Relaxed structures: C2/m CuAl(11-2) on I-42d CuAlSe2(101)

2 cells of CuAl(11-2) on 3 of CuAlSe2(101), with [111] along [1-3-1]; the film is strained by −2.0% and −2.1% in the plane and +1.6% along its normal. The learned potential PET-MAD placed the film on the substrate, for up to three pairs of terminations. DFT then relaxed up to 6 Å on each side of the interface, with the rest of the substrate held and the rest of the film rigid, and the same atoms of each slab alone.

The strained slab of C2/m CuAl(11-2) alone (50 Al and 50 Cu atoms), relaxed in r2SCAN+rVV10:
100
Lattice="8.3629 6.1718 0 -8.3629 6.1718 0 0 0 25.6" pbc="T T F"
Cu -4.12 5.46 6.745
Cu 4.244 5.459 6.745
Cu -2.791 7.546 7.237
Cu 5.573 7.546 7.237
Cu -1.548 3.413 7.751
Cu -1.548 9.585 7.751
Al 0.858 2.803 7.946
Al -4.011 3.343 7.896
Al 4.352 3.343 7.897
Al 0.858 8.975 7.946
Cu -6.045 4.772 8.138
Cu 2.318 4.772 8.138
Al -0.12 5.299 8.055
Al -0.119 11.471 8.054
Cu -2.506 5.536 8.556
Cu 5.857 5.536 8.557
Al -4.687 6.856 8.604
Al 3.675 6.856 8.604
Al -1.176 1.454 9.085
Cu -7.091 6.861 9.133
Cu 1.272 6.862 9.133
Al -1.177 7.625 9.084
Cu 2.683 2.676 9.633
Cu 2.684 8.848 9.633
Al -1.81 3.893 10.22
Cu -4.336 4.661 10.156
Cu 4.027 4.661 10.156
Al -1.81 10.065 10.22
Al 1.557 4.675 10.555
Al 1.557 10.847 10.555
Cu -0.499 5.991 10.784
Cu 7.864 5.991 10.783
Al -2.958 6.423 10.885
Al 5.404 6.423 10.886
Cu -5.405 6.829 11.099
Cu 2.958 6.829 11.099
Al 0.865 2.008 11.192
Al 0.865 8.18 11.192
Al -4.039 8.934 11.613
Al 4.324 8.934 11.613
Cu -1.569 1.978 11.695
Cu -1.569 8.15 11.695
Cu -0.181 3.969 12.216
Cu -0.181 10.14 12.217
Al -4.712 5.186 12.792
Al 3.651 5.186 12.792
Cu -7.187 5.956 12.76
Cu 1.176 5.956 12.76
Al -1.263 5.947 13.194
Al 7.1 5.947 13.194
Cu -3.35 7.294 13.325
Cu 5.013 7.294 13.325
Al -5.794 7.694 13.491
Al 2.569 7.694 13.491
Cu 0.124 1.926 13.65
Cu 0.124 8.098 13.65
Al -1.961 3.274 13.788
Al -1.961 9.445 13.788
Cu -4.411 3.27 14.22
Cu 3.952 3.27 14.22
Al 1.471 4.05 14.172
Al 1.471 10.222 14.172
Cu -3.05 5.258 14.723
Cu 5.312 5.258 14.723
Cu -1.676 7.264 15.267
Cu 6.687 7.264 15.267
Al -7.601 6.465 15.37
Al 0.762 6.465 15.37
Cu 2.158 2.401 15.823
Al -4.106 7.226 15.774
Al 4.257 7.226 15.774
Cu 2.158 8.573 15.823
Al -0.297 2.842 16.022
Al -0.297 9.014 16.022
Cu -2.736 3.193 16.211
Cu -2.736 9.365 16.211
Al -4.769 4.57 16.371
Al 3.594 4.57 16.371
Cu 1.134 4.536 16.746
Cu 1.134 10.708 16.746
Al -1.622 5.366 16.802
Al 6.741 5.366 16.802
Cu -5.967 6.58 17.324
Cu 2.396 6.58 17.324
Cu -4.554 8.556 17.827
Cu 3.809 8.556 17.827
Al -1.806 1.629 18.004
Al -1.806 7.801 18.004
Al 1.357 2.408 18.335
Al 1.357 8.579 18.335
Cu -0.662 3.776 18.393
Cu -0.662 9.948 18.393
Al -7.989 6.023 18.595
Al 0.374 6.023 18.595
Cu -5.588 4.476 18.718
Cu 2.775 4.476 18.718
Al -3.931 6.358 18.65
Al 4.432 6.358 18.65
Al -3.05 3.946 18.818
Al 5.313 3.946 18.818
